Relaxed structures from a DFT study of Sb on Ru's site at the coherent twin boundary on (111) in Ru (Fm-3m)

They can include metastable forms and reference structures, such as a clean host or a free molecule. Learned potentials proposed many of the starting structures, and made any amorphous part.

A guest at one site (Ru191Sb), relaxed in r2SCAN:
192
Lattice="8.0305 -4.6364 0 0 9.2729 0 0 0 34.8831" pbc="T T T"
Ru 4.014 -2.316 0.029
Ru 6.694 -2.319 0.029
Ru 0 0 0.031
Ru 2.677 0 0.028
Ru 5.353 0 0.031
Ru 1.338 2.318 0.028
Ru 4.016 2.318 0.028
Ru 6.69 2.318 0.029
Ru 0.002 4.635 0.029
Ru 2.677 4.636 0.031
Ru 5.352 4.635 0.029
Ru 1.339 6.957 0.029
Ru 5.354 -3.091 2.229
Ru 8.027 -3.09 2.212
Ru 4.016 -0.777 2.212
Ru 6.683 -0.767 2.211
Ru 2.677 1.545 2.22
Ru 5.358 1.547 2.212
Ru 1.336 3.867 2.212
Ru 4.018 3.867 2.212
Ru 6.702 3.869 2.211
Ru 0 6.182 2.229
Ru 2.677 6.171 2.211
Ru 1.337 8.496 2.212
Ru 5.358 -1.553 4.378
Ru 2.677 -1.542 4.406
Ru 1.346 0.777 4.387
Ru 4.008 0.777 4.387
Ru 6.7 0.773 4.378
Ru 0.003 3.089 4.406
Ru 2.677 3.082 4.387
Ru 5.351 3.089 4.406
Ru 8.026 3.084 4.378
Ru 1.334 5.416 4.378
Ru 4.019 5.416 4.378
Ru 6.684 5.409 4.378
Ru 2.677 -0.071 6.525
Ru 1.277 2.354 6.525
Ru 4.076 2.354 6.525
Ru 6.692 -2.31 6.613
Ru 0.002 0.001 6.616
Ru 5.352 0.001 6.616
Ru 8.023 -0.004 6.613
Ru 6.692 2.327 6.613
Ru 2.677 4.634 6.616
Ru 5.361 4.632 6.613
Ru 1.346 6.95 6.613
Ru 4.008 6.95 6.613
Ru 5.354 -3.091 8.762
Ru 7.988 -3.104 8.762
Ru 4.048 -0.803 8.762
Ru 6.695 -0.774 8.762
Sb 2.677 1.545 8.762
Ru 5.396 1.533 8.762
Ru 1.329 3.907 8.762
Ru 4.025 3.907 8.762
Ru 6.69 3.862 8.762
Ru 0 6.182 8.762
Ru 2.677 6.185 8.762
Ru 1.306 8.47 8.762
Ru 6.692 -2.31 10.91
Ru 0.002 0.001 10.907
Ru 5.352 0.001 10.907
Ru 8.023 -0.004 10.91
Ru 6.692 2.327 10.91
Ru 2.677 4.634 10.907
Ru 5.361 4.632 10.91
Ru 1.346 6.95 10.91
Ru 4.008 6.95 10.91
Ru 2.677 -0.071 10.999
Ru 1.277 2.354 10.999
Ru 4.076 2.354 10.999
Ru 5.358 -1.553 13.145
Ru 2.677 -1.542 13.117
Ru 1.346 0.777 13.137
Ru 4.008 0.777 13.137
Ru 6.7 0.773 13.145
Ru 0.003 3.089 13.117
Ru 2.677 3.082 13.137
Ru 5.351 3.089 13.117
Ru 8.026 3.084 13.145
Ru 1.334 5.416 13.145
Ru 4.019 5.416 13.145
Ru 6.684 5.409 13.145
Ru 5.354 -3.091 15.294
Ru 8.027 -3.09 15.311
Ru 4.016 -0.777 15.311
Ru 6.683 -0.767 15.313
Ru 2.677 1.545 15.303
Ru 5.358 1.547 15.311
Ru 1.336 3.867 15.311
Ru 4.018 3.867 15.311
Ru 6.702 3.869 15.313
Ru 0 6.182 15.294
Ru 2.677 6.171 15.313
Ru 1.337 8.496 15.311
Ru 4.014 -2.316 17.494
Ru 6.694 -2.319 17.494
Ru 0 0 17.492
Ru 2.677 0 17.495
Ru 5.353 0 17.492
Ru 1.338 2.318 17.495
Ru 4.016 2.318 17.495
Ru 6.69 2.318 17.494
Ru 0.002 4.635 17.494
Ru 2.677 4.636 17.492
Ru 5.352 4.635 17.494
Ru 1.339 6.957 17.494
Ru 6.692 -3.863 19.683
Ru 2.677 -1.546 19.68
Ru 5.354 -1.546 19.683
Ru 1.338 0.773 19.68
Ru 4.015 0.773 19.68
Ru 6.692 0.773 19.683
Ru 0 3.091 19.68
Ru 2.677 3.091 19.68
Ru 5.354 3.091 19.68
Ru 1.338 5.409 19.683
Ru 4.016 5.409 19.683
Ru 0 7.727 19.683
Ru 5.354 -3.091 21.845
Ru 1.339 -0.772 21.846
Ru 4.015 -0.772 21.846
Ru 6.692 -0.773 21.845
Ru 0 1.546 21.846
Ru 5.353 1.546 21.846
Ru 1.338 3.863 21.846
Ru 4.015 3.863 21.846
Ru 6.692 3.864 21.845
Ru 0 6.182 21.845
Ru 2.677 6.182 21.845
Ru 2.677 1.545 21.853
Ru 4.016 -2.319 24.068
Ru 6.692 -2.319 24.068
Ru 0 0 24.068
Ru 2.677 0.001 24.067
Ru 5.354 0 24.068
Ru 1.339 2.318 24.067
Ru 4.015 2.318 24.067
Ru 6.693 2.318 24.068
Ru 0 4.637 24.068
Ru 2.677 4.637 24.068
Ru 5.354 4.637 24.068
Ru 1.338 6.954 24.068
Ru 6.693 -3.864 26.203
Ru 2.677 -1.546 26.203
Ru 5.353 -1.545 26.203
Ru 1.338 0.773 26.203
Ru 4.015 0.773 26.203
Ru 6.692 0.773 26.203
Ru 0 3.091 26.203
Ru 2.677 3.091 26.203
Ru 5.354 3.091 26.203
Ru 1.339 5.409 26.203
Ru 4.015 5.409 26.203
Ru 0 7.728 26.203
Ru 4.016 -2.319 28.338
Ru 6.692 -2.319 28.338
Ru 0 0 28.338
Ru 2.677 0.001 28.339
Ru 5.354 0 28.338
Ru 1.339 2.318 28.339
Ru 4.015 2.318 28.339
Ru 6.693 2.318 28.338
Ru 0 4.637 28.338
Ru 2.677 4.637 28.338
Ru 5.354 4.637 28.338
Ru 1.338 6.954 28.338
Ru 5.354 -3.091 30.562
Ru 1.339 -0.772 30.561
Ru 4.015 -0.772 30.561
Ru 6.692 -0.773 30.561
Ru 0 1.546 30.561
Ru 2.677 1.545 30.554
Ru 5.353 1.546 30.561
Ru 1.338 3.863 30.561
Ru 4.015 3.863 30.561
Ru 6.692 3.864 30.561
Ru 0 6.182 30.562
Ru 2.677 6.182 30.561
Ru 6.692 -3.863 32.723
Ru 2.677 -1.546 32.727
Ru 5.354 -1.546 32.723
Ru 1.338 0.773 32.727
Ru 4.015 0.773 32.727
Ru 6.692 0.773 32.723
Ru 0 3.091 32.727
Ru 2.677 3.091 32.727
Ru 5.354 3.091 32.727
Ru 1.338 5.409 32.723
Ru 4.016 5.409 32.723
Ru 0 7.727 32.723

A guest at one site (Ru191Sb), relaxed in r2SCAN:
192
Lattice="8.0305 -4.6364 0 0 9.2729 0 0 0 34.8831" pbc="T T T"
Ru 4.009 -2.315 0.023
Ru 6.69 -2.315 0.023
Ru 0 0 0.028
Ru 2.681 0 0.023
Ru 5.354 0 0.042
Ru 1.34 2.322 0.023
Ru 4.021 2.322 0.023
Ru 6.69 2.315 0.023
Ru 0 4.63 0.023
Ru 2.677 4.636 0.042
Ru 5.35 4.636 0.023
Ru 1.341 6.951 0.023
Ru 5.349 -3.088 2.23
Ru 1.336 -0.771 2.212
Ru 4.019 -0.768 2.214
Ru 6.686 -0.772 2.214
Ru 0 1.543 2.212
Ru 2.682 1.548 2.23
Ru 5.356 1.54 2.214
Ru 1.344 3.864 2.214
Ru 4.012 3.869 2.214
Ru 6.694 3.865 2.212
Ru 0 6.176 2.23
Ru 2.674 6.176 2.214
Ru 6.645 -3.837 4.32
Ru 1.386 0.8 4.32
Ru 0 7.673 4.32
Ru 5.351 -1.556 4.392
Ru 2.665 -1.539 4.405
Ru 4.007 0.78 4.392
Ru 6.702 0.776 4.392
Ru 0 3.078 4.405
Ru 2.679 3.081 4.392
Ru 5.365 3.098 4.405
Ru 1.328 5.412 4.392
Ru 4.023 5.416 4.392
Ru 4.014 -2.317 6.636
Ru 6.653 -2.239 6.613
Sb 0 0 6.551
Ru 2.765 -0.005 6.613
Ru 5.354 0 6.634
Ru 6.643 2.244 6.613
Ru 4.017 2.319 6.636
Ru 1.378 2.397 6.613
Ru 0 4.635 6.636
Ru 2.677 4.636 6.634
Ru 5.265 4.631 6.613
Ru 1.387 6.881 6.613
Ru 5.359 -3.094 8.764
Ru 1.351 -0.78 8.817
Ru 4.016 -0.774 8.776
Ru 6.693 -0.772 8.776
Ru 2.671 1.542 8.764
Ru 5.353 1.546 8.776
Ru 0 1.56 8.817
Ru 1.338 3.865 8.776
Ru 4.015 3.863 8.776
Ru 6.68 3.857 8.817
Ru 0 6.189 8.764
Ru 2.678 6.182 8.776
Ru 4.019 -2.321 10.904
Ru 6.702 -2.302 10.927
Ru 0 0 10.912
Ru 2.686 -0.017 10.927
Ru 5.354 0 10.912
Ru 1.328 2.334 10.927
Ru 4.011 2.316 10.904
Ru 6.673 2.319 10.927
Ru 0 4.641 10.904
Ru 2.677 4.636 10.912
Ru 5.345 4.62 10.927
Ru 1.357 6.955 10.927
Ru 6.687 -3.861 13.143
Ru 2.674 -1.544 13.131
Ru 5.353 -1.549 13.138
Ru 1.344 0.776 13.143
Ru 4.012 0.775 13.138
Ru 6.696 0.774 13.138
Ru 0 3.087 13.131
Ru 2.678 3.087 13.138
Ru 5.357 3.093 13.131
Ru 1.335 5.41 13.138
Ru 4.018 5.412 13.138
Ru 0 7.721 13.143
Ru 5.352 -3.09 15.302
Ru 1.338 -0.772 15.301
Ru 4.015 -0.771 15.306
Ru 6.691 -0.774 15.306
Ru 0 1.545 15.301
Ru 2.678 1.546 15.302
Ru 5.355 1.545 15.306
Ru 1.339 3.862 15.306
Ru 4.016 3.865 15.306
Ru 6.693 3.864 15.301
Ru 0 6.18 15.302
Ru 2.675 6.182 15.306
Ru 4.016 -2.318 17.491
Ru 6.692 -2.317 17.49
Ru 0 0 17.489
Ru 2.678 0 17.49
Ru 5.354 0 17.49
Ru 1.339 2.319 17.49
Ru 4.015 2.318 17.491
Ru 6.692 2.317 17.49
Ru 0 4.637 17.491
Ru 2.677 4.636 17.49
Ru 5.353 4.637 17.49
Ru 1.339 6.954 17.49
Ru 6.693 -3.864 19.68
Ru 2.676 -1.545 19.68
Ru 5.354 -1.546 19.68
Ru 1.337 0.772 19.68
Ru 4.015 0.772 19.68
Ru 6.692 0.773 19.68
Ru 0 3.09 19.68
Ru 2.676 3.091 19.68
Ru 5.354 3.091 19.68
Ru 1.338 5.41 19.68
Ru 4.016 5.409 19.68
Ru 0 7.728 19.68
Ru 5.354 -3.091 21.842
Ru 1.339 -0.773 21.843
Ru 4.015 -0.773 21.843
Ru 6.692 -0.773 21.843
Ru 0 1.547 21.843
Ru 2.676 1.545 21.842
Ru 5.354 1.545 21.843
Ru 1.338 3.864 21.843
Ru 4.015 3.864 21.843
Ru 6.691 3.863 21.843
Ru 0 6.182 21.842
Ru 2.677 6.182 21.843
Ru 4.016 -2.319 24.066
Ru 6.692 -2.319 24.066
Ru 0 0 24.066
Ru 2.677 0.001 24.066
Ru 5.354 0 24.065
Ru 1.339 2.318 24.066
Ru 4.015 2.318 24.066
Ru 6.693 2.318 24.066
Ru 0 4.637 24.066
Ru 2.677 4.636 24.065
Ru 5.354 4.637 24.066
Ru 1.338 6.955 24.066
Ru 6.692 -3.864 26.201
Ru 2.677 -1.545 26.201
Ru 5.354 -1.545 26.201
Ru 1.338 0.773 26.201
Ru 4.016 0.773 26.201
Ru 6.692 0.772 26.201
Ru 0 3.091 26.201
Ru 2.677 3.092 26.201
Ru 5.354 3.091 26.201
Ru 1.339 5.409 26.201
Ru 4.015 5.409 26.201
Ru 0 7.727 26.201
Ru 4.016 -2.319 28.336
Ru 6.692 -2.319 28.335
Ru 0 0 28.333
Ru 2.677 0.001 28.335
Ru 5.354 0 28.336
Ru 1.339 2.318 28.335
Ru 4.015 2.318 28.336
Ru 6.693 2.318 28.335
Ru 0 4.637 28.336
Ru 2.677 4.636 28.336
Ru 5.354 4.637 28.335
Ru 1.338 6.955 28.335
Ru 5.352 -3.09 30.561
Ru 1.338 -0.773 30.559
Ru 4.015 -0.772 30.558
Ru 6.691 -0.773 30.558
Ru 0 1.545 30.559
Ru 2.679 1.546 30.561
Ru 5.354 1.545 30.558
Ru 1.339 3.863 30.558
Ru 4.015 3.864 30.558
Ru 6.692 3.864 30.559
Ru 0 6.18 30.561
Ru 2.676 6.182 30.558
Ru 6.692 -3.863 32.722
Ru 2.675 -1.544 32.723
Ru 5.354 -1.547 32.722
Ru 1.339 0.773 32.722
Ru 4.014 0.773 32.722
Ru 6.693 0.774 32.722
Ru 0 3.089 32.723
Ru 2.677 3.09 32.722
Ru 5.356 3.092 32.723
Ru 1.337 5.41 32.722
Ru 4.017 5.41 32.722
Ru 0 7.727 32.722

A guest at one site (Ru191Sb), relaxed in r2SCAN:
192
Lattice="8.0305 -4.6364 0 0 9.2729 0 0 0 34.8831" pbc="T T T"
Ru 6.691 -2.317 0.042
Ru 0.005 0.003 0.025
Ru 2.672 0.003 0.025
Ru 5.362 0.003 0.022
Ru 8.024 0.005 0.022
Ru 1.338 2.313 0.025
Ru 4.017 2.319 0.042
Ru 6.691 2.309 0.022
Ru 2.684 4.642 0.022
Ru 5.345 4.64 0.022
Ru 4.017 6.946 0.022
Ru 1.338 6.953 0.042
Ru 7.983 -3.063 2.144
Ru 2.725 1.573 2.144
Ru 1.338 8.445 2.144
Ru 5.36 -3.081 2.223
Ru 4 -0.764 2.243
Ru 6.687 -0.784 2.223
Ru 5.347 1.556 2.223
Ru 1.338 3.846 2.243
Ru 4.021 3.853 2.223
Ru 6.708 3.873 2.243
Ru 0.012 6.183 2.223
Ru 2.665 6.183 2.223
Ru 5.354 -1.545 4.398
Ru 7.989 -1.475 4.404
Sb 1.338 0.773 4.405
Ru 4.097 0.774 4.404
Ru 6.692 0.773 4.387
Ru 7.99 3.019 4.404
Ru 5.354 3.091 4.398
Ru 2.719 3.162 4.404
Ru 1.338 5.409 4.398
Ru 4.015 5.409 4.387
Ru 6.61 5.41 4.404
Ru 2.717 7.656 4.404
Ru 4.017 -2.297 6.634
Ru 6.703 -2.325 6.625
Ru 5.336 -0.012 6.634
Ru 4.004 2.312 6.625
Ru 6.69 2.339 6.634
Ru 0.019 4.628 6.634
Ru 2.658 4.628 6.634
Ru 5.371 4.624 6.634
Ru 1.338 6.968 6.625
Ru 2.726 -0.029 6.697
Ru 1.338 2.375 6.697
Ru 7.981 4.608 6.697
Ru 5.354 -3.092 8.775
Ru 8.026 -3.088 8.781
Ru 4.021 -0.776 8.771
Ru 6.693 -0.772 8.775
Ru 2.681 1.548 8.781
Ru 5.354 1.545 8.775
Ru 1.338 3.871 8.771
Ru 4.015 3.864 8.775
Ru 6.686 3.86 8.771
Ru -0.001 6.182 8.775
Ru 2.677 6.182 8.775
Ru 1.338 8.495 8.781
Ru 6.693 -2.319 10.904
Ru 0.004 0.002 10.923
Ru 2.673 0.002 10.923
Ru 5.355 0.005 10.913
Ru 8.025 -0.001 10.913
Ru 1.338 2.313 10.923
Ru 4.015 2.318 10.904
Ru 6.696 2.314 10.913
Ru 2.682 4.635 10.913
Ru 5.352 4.641 10.913
Ru 1.338 6.955 10.904
Ru 4.012 6.951 10.913
Ru 2.679 -1.545 13.136
Ru 5.351 -1.544 13.136
Ru 1.338 0.773 13.131
Ru 4.016 0.771 13.136
Ru 6.692 0.773 13.134
Ru 0.001 3.093 13.136
Ru 2.675 3.093 13.136
Ru 5.356 3.092 13.136
Ru 8.028 3.091 13.136
Ru 1.338 5.406 13.136
Ru 4.015 5.409 13.134
Ru 6.691 5.407 13.136
Ru 5.354 -3.091 15.3
Ru 8.029 -3.09 15.301
Ru 4.015 -0.772 15.296
Ru 6.692 -0.773 15.3
Ru 2.678 1.546 15.301
Ru 5.353 1.546 15.3
Ru 1.338 3.863 15.296
Ru 4.015 3.863 15.3
Ru 6.693 3.864 15.296
Ru 0.001 6.182 15.3
Ru 2.676 6.182 15.3
Ru 1.338 8.498 15.301
Ru 4.015 -2.319 17.488
Ru 6.692 -2.318 17.487
Ru 0.001 0 17.488
Ru 2.676 0 17.488
Ru 5.354 0.001 17.488
Ru 1.338 2.317 17.488
Ru 4.015 2.318 17.487
Ru 6.692 2.318 17.488
Ru -0.001 4.636 17.488
Ru 2.677 4.636 17.488
Ru 5.353 4.637 17.488
Ru 1.338 6.955 17.487
Ru 6.692 -3.864 19.676
Ru 2.677 -1.546 19.676
Ru 5.353 -1.545 19.676
Ru 1.338 0.773 19.677
Ru 4.016 0.772 19.676
Ru 6.692 0.773 19.676
Ru 0 3.092 19.676
Ru 2.677 3.092 19.676
Ru 5.354 3.091 19.676
Ru 1.338 5.409 19.676
Ru 4.015 5.409 19.676
Ru -0.001 7.727 19.676
Ru 5.354 -3.091 21.84
Ru 1.338 -0.773 21.839
Ru 4.016 -0.773 21.839
Ru 6.692 -0.773 21.84
Ru 0 1.545 21.839
Ru 2.677 1.545 21.839
Ru 5.353 1.546 21.84
Ru 1.338 3.864 21.839
Ru 4.015 3.863 21.84
Ru 6.692 3.864 21.839
Ru 0.001 6.182 21.84
Ru 2.676 6.182 21.84
Ru 4.015 -2.318 24.063
Ru 6.692 -2.318 24.063
Ru 0 0 24.062
Ru 2.677 0 24.062
Ru 5.353 0 24.063
Ru 1.338 2.319 24.062
Ru 4.016 2.319 24.063
Ru 6.693 2.318 24.063
Ru 0 4.636 24.063
Ru 2.677 4.636 24.063
Ru 5.354 4.637 24.063
Ru 1.338 6.954 24.063
Ru 6.692 -3.864 26.198
Ru 2.677 -1.545 26.198
Ru 5.354 -1.546 26.198
Ru 1.338 0.773 26.195
Ru 4.015 0.773 26.198
Ru 6.692 0.773 26.197
Ru 0 3.091 26.198
Ru 2.677 3.091 26.198
Ru 5.353 3.091 26.198
Ru 1.338 5.41 26.198
Ru 4.015 5.409 26.197
Ru 0 7.727 26.198
Ru 4.015 -2.318 28.332
Ru 6.69 -2.317 28.336
Ru 2.678 -0.001 28.334
Ru 5.354 0 28.332
Ru 1.338 2.32 28.334
Ru 4.017 2.319 28.336
Ru 6.692 2.318 28.332
Ru 0 4.636 28.332
Ru 2.677 4.636 28.332
Ru 5.354 4.637 28.332
Ru 8.029 4.636 28.334
Ru 1.338 6.952 28.336
Ru 5.355 -3.091 30.555
Ru 1.338 -0.772 30.554
Ru 4.013 -0.772 30.557
Ru 6.693 -0.774 30.555
Ru 0 1.545 30.554
Ru 2.677 1.545 30.554
Ru 5.352 1.546 30.555
Ru 1.338 3.862 30.557
Ru 4.015 3.863 30.555
Ru 6.694 3.865 30.557
Ru 0.001 6.183 30.555
Ru 2.676 6.183 30.555
Ru 5.346 -1.541 32.715
Ru 8.029 -1.542 32.715
Ru 1.338 0.773 32.72
Ru 4.019 0.772 32.715
Ru 6.692 0.773 32.735
Ru 2.678 3.094 32.715
Ru 5.361 3.095 32.715
Ru 8.028 3.088 32.715
Ru 1.338 5.401 32.715
Ru 4.015 5.409 32.735
Ru 6.689 5.408 32.715
Ru 2.679 7.725 32.715

A guest at one site (Ru191Sb), relaxed in r2SCAN:
192
Lattice="8.0305 -4.6364 0 0 9.2729 0 0 0 34.8831" pbc="T T T"
Ru 6.7 -2.31 0.031
Ru 0.013 0.007 0.045
Ru 5.341 0.007 0.045
Ru 8.028 -0.011 0.031
Ru 6.684 2.326 0.031
Ru 2.677 4.622 0.045
Ru 5.357 4.626 0.031
Ru 1.349 6.958 0.031
Ru 4.004 6.958 0.031
Ru 5.354 -3.091 2.232
Ru 7.949 -3.091 2.23
Ru 4.056 -0.844 2.23
Ru 6.691 -0.772 2.233
Sb 2.677 1.545 2.229
Ru 5.436 1.546 2.23
Ru 1.297 3.935 2.23
Ru 4.056 3.935 2.23
Ru 6.693 3.864 2.233
Ru 0 6.182 2.232
Ru 2.677 6.181 2.233
Ru 1.298 8.429 2.23
Ru 2.677 -1.531 4.388
Ru 5.359 -1.534 4.407
Ru 6.685 0.763 4.407
Ru 0.013 3.084 4.388
Ru 5.341 3.084 4.388
Ru 8.025 3.102 4.407
Ru 1.351 5.408 4.407
Ru 4.003 5.408 4.407
Ru 6.699 5.399 4.407
Ru 1.29 0.745 4.489
Ru 4.064 0.745 4.489
Ru 2.677 3.147 4.489
Ru 4.025 -2.323 6.643
Ru 6.683 -2.324 6.643
Ru 0.001 0.001 6.617
Ru 2.677 0.008 6.637
Ru 5.353 0.001 6.617
Ru 1.346 2.314 6.637
Ru 4.008 2.314 6.637
Ru 6.701 2.312 6.643
Ru 0 4.647 6.643
Ru 2.677 4.635 6.617
Ru 5.353 4.647 6.643
Ru 1.329 6.95 6.643
Ru 5.354 -3.091 8.765
Ru 8.029 -3.093 8.777
Ru 4.018 -0.773 8.777
Ru 6.696 -0.775 8.778
Ru 2.677 1.545 8.775
Ru 5.356 1.543 8.777
Ru 1.339 3.867 8.777
Ru 4.014 3.867 8.777
Ru 6.688 3.861 8.778
Ru 0 6.182 8.765
Ru 2.677 6.187 8.778
Ru 1.335 8.5 8.777
Ru 4.013 -2.315 10.916
Ru 6.696 -2.318 10.916
Ru 2.677 -0.004 10.909
Ru 5.356 -0.001 10.904
Ru 1.335 2.32 10.909
Ru 4.019 2.32 10.909
Ru 6.688 2.318 10.916
Ru 0.002 4.633 10.916
Ru 2.677 4.639 10.904
Ru 5.352 4.633 10.916
Ru 8.028 4.635 10.904
Ru 1.341 6.958 10.916
Ru 6.691 -3.862 13.134
Ru 2.677 -1.545 13.129
Ru 5.353 -1.547 13.134
Ru 1.34 0.774 13.133
Ru 4.014 0.774 13.133
Ru 6.694 0.774 13.134
Ru 0.001 3.091 13.129
Ru 2.677 3.089 13.133
Ru 5.353 3.091 13.129
Ru 1.337 5.41 13.134
Ru 4.017 5.41 13.134
Ru 0 7.726 13.134
Ru 5.354 -3.091 15.295
Ru 1.338 -0.772 15.298
Ru 4.016 -0.772 15.298
Ru 6.692 -0.773 15.298
Ru 0 1.545 15.298
Ru 2.677 1.545 15.294
Ru 5.354 1.545 15.298
Ru 1.339 3.864 15.298
Ru 4.014 3.864 15.298
Ru 6.692 3.864 15.298
Ru 0 6.182 15.295
Ru 2.677 6.182 15.298
Ru 4.015 -2.318 17.485
Ru 6.692 -2.318 17.485
Ru 0 0 17.484
Ru 2.677 0 17.485
Ru 5.354 0 17.484
Ru 1.339 2.318 17.485
Ru 4.015 2.318 17.485
Ru 6.692 2.318 17.485
Ru 0 4.636 17.485
Ru 2.677 4.637 17.484
Ru 5.354 4.636 17.485
Ru 1.338 6.955 17.485
Ru 6.692 -3.864 19.673
Ru 2.677 -1.546 19.674
Ru 5.354 -1.545 19.673
Ru 1.338 0.773 19.674
Ru 4.016 0.773 19.674
Ru 6.692 0.772 19.673
Ru 0 3.091 19.674
Ru 2.677 3.091 19.674
Ru 5.354 3.091 19.674
Ru 1.339 5.409 19.673
Ru 4.015 5.409 19.673
Ru 0 7.728 19.673
Ru 5.354 -3.091 21.837
Ru 1.339 -0.773 21.838
Ru 4.015 -0.773 21.838
Ru 6.692 -0.773 21.837
Ru 0 1.546 21.838
Ru 2.677 1.545 21.838
Ru 5.354 1.546 21.838
Ru 1.338 3.863 21.838
Ru 4.015 3.863 21.838
Ru 6.692 3.864 21.837
Ru 0 6.182 21.837
Ru 2.677 6.182 21.837
Ru 4.015 -2.319 24.059
Ru 6.692 -2.318 24.059
Ru 0.001 0 24.061
Ru 2.677 0 24.06
Ru 5.353 0 24.061
Ru 1.338 2.318 24.06
Ru 4.015 2.318 24.06
Ru 6.692 2.318 24.059
Ru 0 4.637 24.059
Ru 2.677 4.636 24.061
Ru 5.354 4.637 24.059
Ru 1.338 6.954 24.059
Ru 6.692 -3.863 26.195
Ru 2.677 -1.546 26.197
Ru 5.353 -1.545 26.195
Ru 1.339 0.773 26.196
Ru 4.015 0.773 26.196
Ru 6.692 0.773 26.195
Ru -0.001 3.091 26.197
Ru 2.677 3.091 26.196
Ru 5.354 3.091 26.197
Ru 1.338 5.409 26.195
Ru 4.015 5.409 26.195
Ru 0 7.727 26.195
Ru 4.013 -2.316 28.33
Ru 6.695 -2.317 28.33
Ru 0.001 0.001 28.333
Ru 2.677 -0.002 28.331
Ru 5.352 0.001 28.333
Ru 1.336 2.319 28.331
Ru 4.017 2.319 28.331
Ru 6.689 2.319 28.33
Ru 0.001 4.633 28.33
Ru 2.677 4.635 28.333
Ru 5.353 4.633 28.33
Ru 1.341 6.957 28.33
Ru 8.027 -3.092 30.548
Ru 4.018 -0.775 30.548
Ru 6.685 -0.768 30.549
Ru 5.357 1.545 30.548
Ru 1.338 3.867 30.548
Ru 4.016 3.867 30.548
Ru 6.7 3.868 30.549
Ru 2.677 6.173 30.549
Ru 1.336 8.498 30.548
Ru 5.354 -3.091 30.567
Ru 2.677 1.545 30.553
Ru 0 6.182 30.567
Ru 6.686 -3.859 32.716
Ru 5.353 -1.553 32.716
Ru 2.677 -1.545 32.736
Ru 1.343 0.775 32.716
Ru 4.011 0.775 32.716
Ru 6.698 0.777 32.716
Ru 0 3.091 32.736
Ru 2.677 3.086 32.716
Ru 5.354 3.091 32.736
Ru 1.332 5.412 32.716
Ru 4.022 5.412 32.716
Ru 0.001 7.72 32.716
Ru 2.677 -0.054 34.843
Ru 1.292 2.345 34.843
Ru 4.062 2.345 34.843
